Relaxed point defects in MgCdGe2As4 (I-4)

Each is one defect in a periodic cell, named by the atoms that it adds and removes. Nearby atoms may have rearranged, and its site needn't be the most stable one. Unless it was free, the lattice is the bulk crystal's, which may come from another functional.

One interstitial As atom (As25Cd6Ge12Mg6, charge +2, atomic moments summing to 0.6 μB), relaxed in r2SCAN+rVV10:
49
Lattice="2.9747 -8.9241 -5.571 2.9747 8.9241 -5.571 8.9241 -2.9747 5.571" pbc="T T T"
Cd 7.092 -2.861 -8.23
As 4.105 -4.72 -6.903
As 4.429 1.384 -6.896
As 7.765 -1.031 -6.704
Ge 5.905 -5.936 -5.657
Ge 11.88 -0.021 -5.574
Mg 8.984 -2.977 -5.46
Ge 5.908 0.047 -5.542
Mg 2.984 8.809 -5.516
As 4.834 4.256 -4.425
As 7.245 -4.445 -4.287
As 4.611 -1.532 -4.262
As 4.585 -7.437 -4.244
As 7.339 1.453 -4.183
As 13.111 -4.559 -4.136
As 10.625 -1.54 -4.143
As 1.896 5.024 -3.504
Ge 6.061 -8.784 -2.856
Cd 8.95 -5.903 -2.892
Ge 5.946 -2.99 -2.86
Cd 2.924 -0.06 -2.872
Cd 2.958 -5.944 -2.799
Ge 6 2.881 -2.8
Cd 8.841 5.882 -2.843
Ge 11.886 -2.972 -2.662
Cd 8.957 -0.067 -2.742
As 4.377 1.651 -1.49
As 7.528 -7.521 -1.407
As 4.518 -4.323 -1.439
As 10.323 -4.267 -1.379
As 1.447 -1.673 -1.414
As 7.345 -1.639 -1.409
As 10.417 1.668 -1.409
As 7.315 4.311 -1.394
As 10.299 -10.436 -1.289
Ge 3.054 -2.935 -0.127
Mg 5.845 0.021 -0.117
Ge 8.795 2.925 -0.092
Mg 5.94 -5.983 -0.045
Mg 11.761 -5.841 0.015
Ge 8.8 -2.973 -0.018
Mg 11.747 0 0.026
As 7.534 -4.514 1.35
As 4.313 -1.449 1.338
As 7.493 1.398 1.32
As 10.249 -7.442 1.353
As 10.158 -1.523 1.368
Ge 8.903 -5.968 2.722
Ge 8.686 -0.206 2.775

One interstitial As atom (As25Cd6Ge12Mg6, charge -2, atomic moments summing to 0.5 μB), loosely relaxed in r2SCAN+rVV10:
49
Lattice="2.9747 -8.9241 -5.571 2.9747 8.9241 -5.571 8.9241 -2.9747 5.571" pbc="T T T"
Mg 5.907 -0.056 -11.064
Ge 8.842 -0.086 -8.272
Cd 6.004 -3.172 -8.189
As 4.482 1.356 -6.927
As 7.514 -1.491 -6.778
As 4.524 -4.827 -6.731
Ge 5.426 -7.028 -6.025
As 7.655 -6.249 -5.6
Ge 11.883 -0.096 -5.589
Ge 6.009 0.01 -5.59
Mg 3.039 2.99 -5.551
Ge 5.854 5.999 -5.57
Mg 8.773 -3.35 -5.383
Mg 3.134 -3.039 -5.449
As 7.67 1.543 -4.611
As 10.548 -1.665 -4.235
As 4.732 4.391 -4.168
As 13.317 -4.561 -4.096
As 4.553 -1.3 -4.135
As 4.356 -7.564 -3.885
As 6.984 -4.342 -3.817
Ge 6.458 3.011 -3.104
Cd 8.955 -0.012 -2.878
Ge 11.973 -3.005 -2.765
Cd 2.95 -5.748 -2.651
Cd 8.976 -5.629 -2.673
Cd 2.793 0.215 -2.68
Ge 5.959 -2.572 -2.632
As 5.136 1.39 -2.012
As 7.59 -7.696 -1.556
As 10.498 -10.256 -1.382
As 4.489 -4.057 -1.358
As 1.391 -1.639 -1.419
As 10.462 1.607 -1.396
As 7.571 4.4 -1.407
As 10.597 -4.23 -1.158
As 7.443 -1.338 -1.149
Mg 6.179 -5.816 -0.493
Ge 8.954 -2.863 0.016
Ge 8.986 2.972 -0.005
Mg 5.894 0.224 0.227
As 10.214 -7.426 1.323
As 7.573 -4.456 1.263
As 4.216 -1.41 1.338
As 10.194 -1.29 1.373
As 7.579 1.665 1.497
Ge 8.875 -5.95 2.715
Cd 6.006 -2.859 2.68
Ge 8.914 0.167 2.839

One interstitial Mg atom (As24Cd6Ge12Mg7, charge +2), relaxed in r2SCAN+rVV10:
49
Lattice="2.9747 -8.9241 -5.571 2.9747 8.9241 -5.571 8.9241 -2.9747 5.571" pbc="T T T"
Cd 5.949 -2.974 -8.371
Ge 8.827 0.002 -8.363
Cd 5.932 2.964 -8.33
As 4.46 -4.593 -6.919
As 7.429 -1.344 -6.929
As 4.433 1.335 -6.921
Ge 5.95 -5.959 -5.585
Mg 8.906 -2.962 -5.564
Ge 5.94 0.005 -5.574
Mg 2.985 3.001 -5.567
Mg 2.984 -2.982 -5.539
Mg 8.903 3.03 -5.532
Mg 2.99 8.834 -5.519
Ge 11.893 -0.008 -5.411
As 4.581 -7.434 -4.218
As 7.281 -4.459 -4.223
As 13.191 -4.456 -4.168
As 4.638 -1.516 -4.206
As 7.284 1.508 -4.214
As 4.631 4.477 -4.215
As 10.535 -1.535 -4.144
Mg 8.927 -8.93 -2.869
Cd 8.951 -5.85 -2.78
Ge 5.965 -2.992 -2.825
Cd 2.985 -0.012 -2.836
Cd 8.913 0.031 -2.78
Ge 5.946 2.983 -2.836
Ge 11.892 2.989 -2.755
Cd 8.906 5.867 -2.788
Ge 11.892 -2.98 -2.747
As 4.509 -4.315 -1.405
As 7.455 -1.697 -1.419
As 1.495 -1.626 -1.384
As 4.444 1.682 -1.446
As 10.42 1.652 -1.356
As 7.365 4.308 -1.367
As 10.459 -10.26 -1.303
As 7.399 -7.594 -1.315
As 10.459 -4.311 -1.315
Mg 5.948 0.002 -0.28
Ge 2.977 -3.018 -0.077
Ge 8.928 -2.98 0.004
Ge 8.921 3.025 -0.048
As 10.277 -1.473 1.348
As 4.285 -1.43 1.326
As 7.601 1.438 1.336
As 10.262 -7.388 1.428
As 7.608 -4.481 1.381
Ge 9.019 -0.004 2.788

One interstitial Mg atom (As24Cd6Ge12Mg7, charge +1, atomic moments summing to 0.5 μB), relaxed in r2SCAN+rVV10:
49
Lattice="2.9747 -8.9241 -5.571 2.9747 8.9241 -5.571 8.9241 -2.9747 5.571" pbc="T T T"
Cd 5.962 -2.973 -8.392
Ge 8.886 0.017 -8.364
Cd 5.935 2.943 -8.34
As 7.447 -1.334 -6.951
As 4.466 -4.588 -6.936
As 4.433 1.328 -6.916
Ge 5.952 -5.952 -5.589
Mg 2.993 -2.983 -5.552
Mg 8.91 -2.966 -5.585
Ge 5.945 -0.01 -5.575
Ge 5.918 5.902 -5.614
Mg 8.862 3.037 -5.517
Mg 3.033 8.838 -5.518
Ge 11.899 -0.01 -5.398
As 4.608 -7.436 -4.216
As 7.285 -4.452 -4.222
As 13.225 -4.42 -4.182
As 4.634 -1.519 -4.195
As 7.261 1.506 -4.202
As 4.572 4.417 -4.243
As 10.535 -1.545 -4.142
Mg 8.938 -8.913 -2.799
Cd 8.935 -5.867 -2.772
Ge 5.95 -3.01 -2.808
Ge 11.908 -2.984 -2.756
Cd 2.973 -0.019 -2.807
Cd 8.909 0.032 -2.789
Ge 5.915 2.988 -2.835
Cd 8.93 5.903 -2.784
As 4.475 -4.327 -1.402
As 1.466 -1.656 -1.4
As 7.444 -1.691 -1.42
As 4.455 1.667 -1.419
As 10.421 1.666 -1.395
As 7.369 4.321 -1.401
As 10.496 -10.27 -1.262
As 7.387 -7.565 -1.257
As 10.459 -4.312 -1.329
Mg 5.968 0.009 -0.213
Ge 8.923 -2.979 -0.008
Mg 11.864 0.01 -0.039
Ge 8.934 3.041 -0.045
As 4.343 -1.402 1.31
As 7.594 1.436 1.328
As 10.276 -7.386 1.421
As 7.588 -4.474 1.352
As 10.269 -1.48 1.352
Ge 8.902 -5.934 2.777
Ge 9.002 -0.006 2.787

One interstitial Cd atom (As24Cd7Ge12Mg6, charge +2), relaxed in r2SCAN+rVV10:
49
Lattice="2.9747 -8.9241 -5.571 2.9747 8.9241 -5.571 8.9241 -2.9747 5.571" pbc="T T T"
Mg 5.959 -0.016 -11.098
Cd 5.949 -2.979 -8.374
Cd 5.927 3.001 -8.341
As 7.444 -1.323 -6.989
As 4.4 -4.56 -6.948
As 4.449 1.316 -6.95
Ge 5.826 -5.91 -5.569
Mg 8.937 -2.889 -5.629
Ge 5.956 -0.012 -5.606
Mg 2.989 2.94 -5.585
Mg 2.96 -2.965 -5.524
Ge 11.892 0.001 -5.528
Cd 8.928 -5.95 -5.379
As 7.298 1.482 -4.252
As 4.586 -7.44 -4.172
As 7.198 -4.358 -4.197
As 13.232 -4.442 -4.182
As 4.655 -1.518 -4.209
As 10.564 -1.522 -4.191
As 4.591 4.456 -4.238
Cd 2.895 -0.137 -2.878
Ge 5.948 2.966 -2.93
Ge 5.939 -8.902 -2.797
Ge 11.896 -2.979 -2.786
Cd 8.936 0.011 -2.82
Ge 5.924 -2.902 -2.69
Cd 8.944 -5.943 -2.56
As 4.383 1.655 -1.467
As 7.514 4.292 -1.471
As 4.48 -4.302 -1.352
As 7.472 -1.625 -1.36
As 10.485 1.595 -1.408
As 10.432 -10.265 -1.288
As 7.402 -7.625 -1.332
As 10.463 -4.264 -1.305
As 1.444 -1.65 -1.341
Mg 5.957 -5.938 -0.007
Ge 2.964 -2.979 -0.014
Ge 8.915 -2.97 0.045
Mg 5.92 -0.077 -0.042
Ge 9.054 2.926 -0.021
As 10.25 -7.404 1.384
As 7.578 -4.488 1.388
As 4.264 -1.45 1.36
As 10.261 -1.452 1.391
As 7.684 1.376 1.363
Cd 6.029 -2.824 2.688
Ge 8.932 -5.945 2.786
Ge 8.953 -0.075 2.885

One interstitial Ge atom (As24Cd6Ge13Mg6, charge +4), loosely relaxed in r2SCAN+rVV10:
49
Lattice="2.9747 -8.9241 -5.571 2.9747 8.9241 -5.571 8.9241 -2.9747 5.571" pbc="T T T"
Mg 5.963 -0.04 -11.077
Cd 5.979 -2.991 -8.402
Cd 5.89 3.024 -8.334
As 4.346 -4.504 -6.998
As 7.433 -1.299 -7.027
As 4.447 1.308 -6.943
Mg 9.012 -2.797 -5.726
Ge 5.714 -5.882 -5.606
Ge 5.971 -0.01 -5.614
Mg 2.985 2.91 -5.575
Mg 2.968 -2.928 -5.489
Ge 11.882 0.034 -5.509
Ge 8.92 -5.949 -5.309
As 7.21 -4.319 -4.412
As 7.332 1.47 -4.274
As 4.595 4.438 -4.261
As 4.557 -7.416 -4.169
As 13.218 -4.452 -4.155
As 4.733 -1.538 -4.181
As 10.563 -1.497 -4.178
Ge 5.964 2.948 -2.987
Cd 2.919 -0.152 -2.877
Ge 5.921 -8.88 -2.828
Ge 11.888 -2.965 -2.784
Cd 8.94 0.025 -2.806
Ge 5.98 -2.925 -2.65
Cd 8.976 -5.959 -2.541
As 7.403 -7.625 -1.371
As 4.503 -4.326 -1.363
As 10.529 1.579 -1.413
As 4.459 1.781 -1.367
As 7.438 4.154 -1.354
As 10.451 -4.25 -1.304
As 1.471 -1.643 -1.324
As 7.514 -1.633 -1.346
As 10.407 -10.27 -1.219
Mg 5.807 -0.191 -0.127
Mg 5.986 -5.932 -0.012
Ge 2.983 -3.002 -0.027
Ge 9.127 2.897 -0.018
Ge 8.901 -2.977 0.106
As 7.647 1.3 1.162
As 10.244 -7.372 1.386
As 7.55 -4.494 1.445
As 4.238 -1.493 1.404
As 10.234 -1.415 1.437
Cd 6.026 -2.803 2.738
Ge 8.951 -5.926 2.804
Ge 8.881 -0.078 2.935

One interstitial Ge atom (As24Cd6Ge13Mg6, charge +2), loosely relaxed in r2SCAN+rVV10:
49
Lattice="2.9747 -8.9241 -5.571 2.9747 8.9241 -5.571 8.9241 -2.9747 5.571" pbc="T T T"
Cd 6.287 -2.81 -8.094
As 4.583 1.24 -7.047
As 4.41 -4.648 -6.928
As 7.67 -1.196 -6.75
Ge 5.962 -5.975 -5.561
Mg 2.977 -2.946 -5.555
Mg 2.988 8.868 -5.556
Ge 5.988 0.024 -5.515
Ge 11.866 -0.034 -5.548
Mg 8.953 -2.995 -5.401
As 4.514 4.382 -4.303
As 4.593 -7.458 -4.211
As 13.225 -4.558 -4.215
As 7.245 -4.462 -4.154
As 4.64 -1.503 -4.206
As 7.282 1.579 -4.178
As 10.614 -1.533 -4.095
Ge 5.991 -8.87 -2.812
Cd 3.003 -5.886 -2.842
Cd 8.953 -5.93 -2.776
Ge 5.922 -2.977 -2.765
Cd 3.024 0.013 -2.801
Cd 8.875 -0.007 -2.777
Ge 5.873 2.97 -2.795
Ge 11.937 -3.055 -2.749
As 1.447 -1.614 -1.453
As 7.297 4.418 -1.455
As 7.468 -7.588 -1.381
As 7.397 -1.644 -1.367
As 10.407 1.693 -1.429
As 10.333 -10.371 -1.31
As 4.445 -4.298 -1.349
As 10.432 -4.306 -1.34
As 4.489 1.632 -1.343
Mg 11.911 -0.195 -0.28
Mg 5.954 -5.949 -0.053
Ge 2.899 -2.943 -0.065
Ge 8.78 3.044 -0.145
Ge 8.909 -2.961 -0.02
Mg 5.938 -0.029 0.016
As 10.251 -7.424 1.329
As 7.577 -4.476 1.324
As 4.233 -1.472 1.332
As 10.26 -1.461 1.378
As 7.589 1.464 1.369
Ge 10.643 1.588 1.452
Ge 8.931 -5.933 2.702
Cd 5.911 -2.969 2.673
Ge 8.819 -0.122 2.864

One interstitial Ge atom (As24Cd6Ge13Mg6, charge +3, atomic moments summing to 0.6 μB), relaxed in r2SCAN+rVV10:
49
Lattice="2.9747 -8.9241 -5.571 2.9747 8.9241 -5.571 8.9241 -2.9747 5.571" pbc="T T T"
Mg 5.955 -0.021 -11.075
Cd 5.971 -3.004 -8.385
Cd 5.914 3.018 -8.335
As 4.385 -4.543 -6.958
As 7.44 -1.328 -7.001
As 4.455 1.303 -6.963
Mg 8.979 -2.865 -5.674
Ge 5.792 -5.897 -5.564
Ge 5.962 -0.019 -5.618
Mg 3.001 2.926 -5.603
Mg 2.953 -2.954 -5.514
Ge 11.891 0.017 -5.516
Ge 8.927 -5.937 -5.396
As 7.249 -4.375 -4.256
As 7.337 1.462 -4.287
As 4.599 4.442 -4.264
As 4.576 -7.429 -4.16
As 13.231 -4.462 -4.164
As 4.675 -1.519 -4.203
As 10.569 -1.519 -4.189
Ge 5.978 2.951 -2.989
Cd 2.902 -0.126 -2.872
Ge 5.928 -8.895 -2.798
Ge 11.895 -2.984 -2.791
Cd 8.937 -0.001 -2.81
Ge 5.93 -2.89 -2.682
Cd 8.956 -5.961 -2.55
As 4.485 -4.296 -1.361
As 10.488 1.585 -1.403
As 4.423 1.731 -1.448
As 7.494 4.216 -1.439
As 10.423 -10.267 -1.259
As 7.395 -7.625 -1.336
As 10.446 -4.254 -1.309
As 1.449 -1.636 -1.334
As 7.469 -1.617 -1.346
Mg 5.856 -0.101 -0.067
Mg 5.969 -5.913 -0.018
Ge 2.969 -2.972 -0.021
Ge 9.071 2.898 0.007
Ge 8.906 -2.967 0.066
As 7.611 1.38 1.328
As 10.241 -7.388 1.397
As 7.569 -4.488 1.41
As 4.251 -1.464 1.39
As 10.259 -1.429 1.392
Cd 6.028 -2.82 2.712
Ge 8.93 -5.935 2.803
Ge 8.942 -0.092 2.907

One interstitial Ge atom (As24Cd6Ge13Mg6, charge +1, atomic moments summing to 0.6 μB), relaxed in r2SCAN+rVV10:
49
Lattice="2.9747 -8.9241 -5.571 2.9747 8.9241 -5.571 8.9241 -2.9747 5.571" pbc="T T T"
Cd 6.292 -2.916 -8.142
As 4.472 1.317 -6.969
As 4.345 -4.718 -6.914
As 7.599 -1.193 -6.822
Ge 5.987 -5.967 -5.583
Mg 2.979 -2.965 -5.556
Mg 8.939 -2.951 -5.481
Ge 11.874 -0.083 -5.506
Ge 5.958 0.048 -5.548
Mg 3.085 8.746 -5.446
As 4.553 4.428 -4.339
As 4.63 -7.445 -4.195
As 13.171 -4.577 -4.206
As 7.304 -4.461 -4.185
As 4.658 -1.514 -4.223
As 7.298 1.552 -4.203
As 10.562 -1.533 -4.073
Ge 5.885 3.003 -2.883
Ge 6.019 -8.881 -2.823
Cd 2.988 -5.928 -2.801
Cd 8.992 -5.942 -2.793
Ge 5.97 -2.981 -2.788
Cd 3.045 0.015 -2.812
Ge 11.923 -3.039 -2.745
Cd 8.874 0.007 -2.746
As 7.246 4.549 -1.629
As 1.508 -1.649 -1.458
As 7.524 -7.628 -1.392
As 4.512 -4.324 -1.385
As 4.533 1.657 -1.38
As 10.345 1.763 -1.428
As 10.44 -4.311 -1.332
As 7.408 -1.648 -1.342
As 10.31 -10.574 -1.118
Ge 8.66 3.178 -0.255
Mg 11.811 -0.061 -0.158
Mg 5.996 -5.988 -0.062
Ge 2.994 -2.968 -0.076
Ge 8.932 -2.967 -0.001
Mg 6.042 0.077 0.012
As 10.266 -7.447 1.343
As 7.599 -4.495 1.317
As 4.297 -1.388 1.254
As 10.221 -1.47 1.435
As 7.723 1.487 1.42
Ge 10.336 1.642 1.528
Cd 5.963 -2.896 2.587
Ge 8.936 -5.952 2.716
Ge 8.693 -0.29 2.996

As in place of one Mg atom (As25Cd6Ge12Mg5, charge +3), relaxed in r2SCAN+rVV10:
48
Lattice="2.9747 -8.9241 -5.571 2.9747 8.9241 -5.571 8.9241 -2.9747 5.571" pbc="T T T"
Cd 6.047 -3.008 -8.3
Ge 8.894 -0.107 -8.322
Cd 5.847 3.016 -8.311
As 4.428 -4.627 -6.964
As 4.458 1.335 -6.897
As 7.455 -1.373 -6.842
Ge 5.932 -5.98 -5.667
Mg 2.992 3.012 -5.59
As 2.977 8.913 -5.576
Mg 8.868 -3.081 -5.479
Ge 5.939 -0.005 -5.536
Ge 11.85 -0.016 -5.481
Ge 5.953 5.969 -5.487
As 4.521 -7.48 -4.183
As 13.322 -4.444 -4.183
As 4.582 -1.527 -4.212
As 10.53 -1.545 -4.18
As 7.302 1.51 -4.219
As 4.625 4.431 -4.187
As 7.161 -4.552 -4.133
Cd 8.933 -5.933 -2.787
Ge 5.906 -2.959 -2.79
Ge 11.939 -2.904 -2.785
Cd 8.895 -0.001 -2.793
Cd 3.028 0.09 -2.848
Ge 5.983 2.967 -2.803
Cd 8.9 5.853 -2.834
As 10.441 -10.33 -1.372
As 7.456 -7.645 -1.421
As 10.474 -4.313 -1.427
As 4.411 -4.248 -1.382
As 7.407 -1.651 -1.385
As 1.465 -1.554 -1.397
As 4.525 1.633 -1.375
As 10.45 1.633 -1.413
As 7.403 4.308 -1.346
Mg 5.931 -5.962 -0.078
Ge 8.959 -2.961 -0.077
Ge 8.961 2.961 -0.085
Mg 11.89 -5.956 -0.033
Mg 6.019 0.044 0.013
As 7.584 -4.458 1.266
As 10.288 -1.47 1.302
As 10.244 -7.375 1.369
As 4.348 -1.433 1.385
As 7.656 1.518 1.416
Ge 8.835 -5.912 2.73
Ge 9.006 -0.038 2.738

As in place of one Mg atom (As25Cd6Ge12Mg5, charge +1), relaxed in r2SCAN+rVV10:
48
Lattice="2.9747 -8.9241 -5.571 2.9747 8.9241 -5.571 8.9241 -2.9747 5.571" pbc="T T T"
Ge 8.846 -0.079 -8.409
Cd 5.8 2.981 -8.405
Cd 6.086 -2.994 -8.348
As 4.447 -4.605 -7.018
As 7.467 -1.346 -6.873
As 4.428 1.353 -6.881
Ge 5.867 -6.013 -5.666
Mg 8.919 -3.047 -5.545
Ge 5.932 -0.012 -5.539
Mg 2.952 2.981 -5.5
Mg 8.926 2.98 -5.464
Ge 6.112 5.792 -5.546
As 4.42 -7.565 -4.279
As 7.194 -4.519 -4.26
As 13.361 -4.391 -4.191
As 4.586 -1.539 -4.194
As 10.529 -1.474 -4.231
As 7.284 1.466 -4.151
As 4.684 4.389 -4.185
Cd 8.922 -5.917 -2.848
Ge 5.947 -3.018 -2.813
Ge 11.937 -2.872 -2.832
Cd 2.971 -0.015 -2.77
Cd 8.92 -0.029 -2.725
Ge 5.975 2.936 -2.749
As 7.266 -7.476 -1.498
As 10.466 -4.29 -1.456
As 4.537 -4.451 -1.444
As 7.4 -1.694 -1.355
As 4.489 1.604 -1.351
As 10.479 1.641 -1.372
As 7.455 4.323 -1.386
As 1.636 -1.756 -1.258
As 10.341 -10.07 -1.242
Mg 11.899 -5.947 -0.064
Ge 8.994 3.011 -0.055
Ge 8.732 -8.75 -0.035
Ge 8.952 -2.995 -0.014
Mg 5.989 0.004 0.02
As 10.199 -7.345 1.32
As 7.643 1.53 1.347
As 7.623 -4.446 1.428
As 4.349 -1.488 1.382
As 10.237 -1.485 1.409
Ge 8.966 -5.911 2.825
Ge 8.89 0.01 2.775
Cd 6.028 -2.893 2.862
As 8.912 -3.046 5.332

As in place of one Mg atom (As25Cd6Ge12Mg5, charge +2, atomic moments summing to 0.6 μB), relaxed in r2SCAN+rVV10:
48
Lattice="2.9747 -8.9241 -5.571 2.9747 8.9241 -5.571 8.9241 -2.9747 5.571" pbc="T T T"
Ge 8.884 -0.087 -8.351
Cd 6.058 -3.005 -8.304
Cd 5.835 3.002 -8.333
As 4.436 -4.627 -6.972
As 7.464 -1.355 -6.855
As 4.446 1.335 -6.887
Ge 5.91 -5.993 -5.641
Mg 2.974 2.993 -5.553
Mg 8.905 2.963 -5.589
Mg 8.897 -3.054 -5.504
Ge 5.943 -0.006 -5.532
Ge 11.814 0.05 -5.535
Ge 5.997 5.906 -5.518
As 4.497 -7.502 -4.194
As 7.19 -4.522 -4.182
As 13.331 -4.434 -4.166
As 4.589 -1.531 -4.206
As 10.541 -1.514 -4.197
As 7.295 1.497 -4.185
As 4.64 4.417 -4.185
Cd 8.931 -5.932 -2.812
Ge 5.924 -2.981 -2.794
Ge 11.935 -2.902 -2.797
Cd 8.909 -0.012 -2.764
Cd 3.016 0.056 -2.826
Ge 5.975 2.958 -2.778
Cd 8.916 5.906 -2.819
As 10.363 -10.209 -1.386
As 7.39 -7.583 -1.441
As 4.457 -4.319 -1.4
As 10.463 -4.301 -1.431
As 1.545 -1.651 -1.378
As 7.407 -1.666 -1.372
As 4.508 1.626 -1.359
As 10.462 1.638 -1.393
As 7.421 4.314 -1.359
Ge 8.977 2.988 -0.065
Mg 11.897 -5.947 -0.048
Ge 8.946 -2.982 -0.044
Mg 6.003 0.025 0.014
As 10.244 -7.376 1.343
As 7.595 -4.473 1.326
As 10.263 -1.479 1.345
As 4.333 -1.45 1.368
As 7.649 1.521 1.378
Ge 8.96 -0.011 2.745
Ge 8.892 -5.927 2.758
As 8.92 -2.994 5.486

As in place of one Cd atom (As25Cd5Ge12Mg6, charge +3), relaxed in r2SCAN+rVV10:
48
Lattice="2.9747 -8.9241 -5.571 2.9747 8.9241 -5.571 8.9241 -2.9747 5.571" pbc="T T T"
Cd 5.951 -2.932 -8.361
Ge 8.964 -0.002 -8.258
As 5.96 2.969 -8.344
As 4.443 -4.603 -6.989
As 4.472 1.401 -6.979
As 7.457 -1.322 -6.92
Ge 5.928 -5.875 -5.587
Mg 3.031 -2.97 -5.619
Mg 8.932 -2.988 -5.594
Ge 11.937 -0.111 -5.587
Ge 6.013 0.035 -5.56
Mg 8.932 2.913 -5.528
Ge 5.874 5.925 -5.54
As 4.588 -1.456 -4.251
As 7.312 -4.464 -4.204
As 13.24 -4.458 -4.234
As 10.532 -1.504 -4.198
As 4.581 4.435 -4.16
As 4.57 -7.417 -4.147
As 7.256 1.53 -4.133
Ge 5.944 -2.972 -2.922
Ge 11.912 -2.975 -2.887
Cd 9.001 -5.93 -2.78
Cd 2.972 0.01 -2.785
Cd 8.855 -0.044 -2.763
Ge 11.894 2.942 -2.707
Ge 5.897 2.981 -2.741
As 10.473 -10.285 -1.436
As 4.445 -4.359 -1.422
As 10.499 -4.248 -1.354
As 1.488 -1.645 -1.366
As 10.381 1.615 -1.371
As 7.413 4.312 -1.393
As 7.505 -7.567 -1.322
As 7.312 -1.732 -1.337
As 4.43 1.628 -1.325
Ge 8.932 -2.983 -0.02
Mg 5.944 0.02 0.006
Mg 11.862 0.063 0.024
Ge 8.899 2.979 -0.022
Mg 11.86 5.923 -0.03
As 7.659 -4.547 1.348
As 10.269 -1.494 1.35
As 4.272 -1.437 1.347
As 10.345 -7.487 1.414
As 7.596 1.467 1.353
Cd 5.951 -3 2.749
Ge 8.951 0.004 2.728

Mg in place of one As atom (As23Cd6Ge12Mg7, charge +1), loosely relaxed in r2SCAN+rVV10:
48
Lattice="2.9747 -8.9241 -5.571 2.9747 8.9241 -5.571 8.9241 -2.9747 5.571" pbc="T T T"
Cd 5.891 -3.132 -8.397
Ge 8.858 -0.12 -8.349
Cd 5.858 2.833 -8.342
As 7.36 -1.457 -7.014
As 4.409 -4.646 -6.845
As 4.358 1.246 -6.845
Ge 5.963 -6.031 -5.574
Ge 6.186 0.132 -5.589
Mg 8.759 -2.969 -5.478
Mg 14.81 -3.023 -5.536
Mg 2.956 -2.947 -5.51
Ge 11.851 -0.014 -5.497
Ge 5.878 5.913 -5.51
Mg 7.958 2.188 -5.002
As 4.685 -1.408 -4.293
As 4.604 -7.532 -4.197
As 10.517 -1.568 -4.181
As 7.233 -4.551 -4.063
As 13.187 -4.479 -4.111
As 4.674 4.337 -4.147
Ge 6.253 2.905 -2.858
Cd 8.981 -6.212 -2.757
Ge 5.802 -2.986 -2.831
Cd 3.032 -0.041 -2.758
Ge 11.867 2.953 -2.783
Ge 11.825 -3.033 -2.71
Cd 8.825 5.917 -2.697
Cd 9.026 -0.121 -2.603
As 4.56 1.688 -1.469
As 1.451 -1.657 -1.371
As 7.311 -1.685 -1.357
As 10.357 -10.271 -1.325
As 4.396 -4.425 -1.296
As 10.294 -4.349 -1.291
As 10.351 1.705 -1.327
As 7.164 -7.66 -1.152
As 7.304 4.382 -1.227
Mg 7.017 -4.983 -1.147
Mg 5.848 0.005 -0.035
Mg 11.876 0.019 0.023
Ge 8.875 -2.926 0.12
Ge 8.835 3.051 0.056
As 7.602 1.352 1.344
As 10.239 -7.44 1.417
As 7.465 -4.533 1.402
As 4.309 -1.5 1.373
As 10.262 -1.462 1.465
Ge 8.903 -0.033 2.876

Mg in place of one As atom (As23Cd6Ge12Mg7, charge +3), relaxed in r2SCAN+rVV10:
48
Lattice="2.9747 -8.9241 -5.571 2.9747 8.9241 -5.571 8.9241 -2.9747 5.571" pbc="T T T"
Cd 5.929 -3.035 -8.443
As 7.496 -1.409 -7.087
As 4.537 1.313 -6.993
As 4.461 -4.582 -6.94
Ge 6.204 0.074 -5.688
Mg 8.861 -2.945 -5.555
Mg 8.922 2.979 -5.554
Ge 5.874 -5.898 -5.499
As 13.287 -4.451 -4.263
As 10.677 -1.611 -4.289
As 4.723 -1.499 -4.321
As 4.671 4.405 -4.322
As 4.631 -7.503 -4.209
As 7.319 -4.486 -4.177
Mg 6.212 0.415 -3.053
Cd 2.992 -5.925 -2.859
Cd 2.991 -0.002 -2.913
Ge 5.992 -8.951 -2.812
Ge 5.931 -3.03 -2.826
Ge 11.979 -3.035 -2.776
Cd 8.895 -5.984 -2.703
Cd 9.253 -0.171 -2.709
Ge 5.899 3.248 -2.648
As 10.464 -10.209 -1.387
As 4.455 -4.326 -1.364
As 10.395 -4.255 -1.395
As 1.505 -1.588 -1.443
As 7.331 -1.553 -1.447
As 4.48 1.717 -1.415
As 10.442 1.737 -1.446
As 7.371 -7.622 -1.312
As 7.497 4.413 -1.345
Ge 2.983 -2.911 -0.057
Mg 11.915 -0.01 -0.137
Ge 8.958 -8.912 -0.014
Mg 11.854 -5.892 -0.025
Ge 8.953 -2.88 -0.03
Ge 8.919 2.978 0.021
Mg 5.922 0.089 0.1
As 10.267 -7.4 1.348
As 7.588 -4.413 1.323
As 4.334 -1.469 1.341
As 10.285 -1.389 1.329
As 7.602 1.507 1.413
Ge 8.966 -5.882 2.703
Cd 6.009 -2.891 2.757
Ge 8.95 0.034 2.784
Mg 8.941 -2.956 5.507

Mg in place of one As atom (As23Cd6Ge12Mg7, charge -1), loosely relaxed in r2SCAN+rVV10:
48
Lattice="2.9747 -8.9241 -5.571 2.9747 8.9241 -5.571 8.9241 -2.9747 5.571" pbc="T T T"
Cd 5.912 -3.091 -8.361
Ge 8.92 -0.067 -8.352
Cd 5.803 2.937 -8.268
As 7.496 -1.505 -6.996
As 4.399 -4.669 -6.912
As 4.407 1.143 -6.829
Ge 11.893 -0.064 -5.563
Mg 3.024 8.868 -5.573
Ge 5.847 -6 -5.466
Ge 6.1 -0.17 -5.481
Ge 5.971 5.891 -5.502
Mg 8.946 -2.872 -5.357
Mg 6.358 2.421 -5.16
As 7.233 -4.468 -4.186
As 13.266 -4.436 -4.169
As 4.589 -1.618 -4.18
As 4.525 -7.493 -4.08
As 4.739 4.277 -4.149
As 10.436 -1.242 -3.998
Cd 8.385 1.03 -3.506
Cd 8.978 -5.941 -2.873
Ge 11.819 -2.922 -2.859
Cd 3.037 -0.005 -2.798
Ge 5.94 -3.039 -2.734
Cd 8.856 5.888 -2.72
Ge 6.137 2.775 -2.472
As 7.506 -1.505 -1.647
As 10.306 1.654 -1.557
As 7.526 -7.658 -1.489
As 10.444 -10.33 -1.353
As 10.419 -4.281 -1.398
As 1.534 -1.701 -1.365
As 4.516 -4.451 -1.217
As 4.394 1.64 -1.226
As 7.394 4.382 -1.137
Ge 8.959 -2.823 -0.11
Mg 5.994 -0.056 -0.071
Mg 11.869 0.056 -0.127
Mg 11.867 -5.952 -0.037
Ge 9.006 2.992 0.016
Mg 6.3 -6.027 0.055
As 7.664 -4.322 1.346
As 7.634 1.441 1.33
As 10.256 -7.413 1.352
As 4.344 -1.487 1.365
As 10.327 -1.43 1.363
Ge 8.933 -5.911 2.75
Ge 8.907 -0.044 2.778
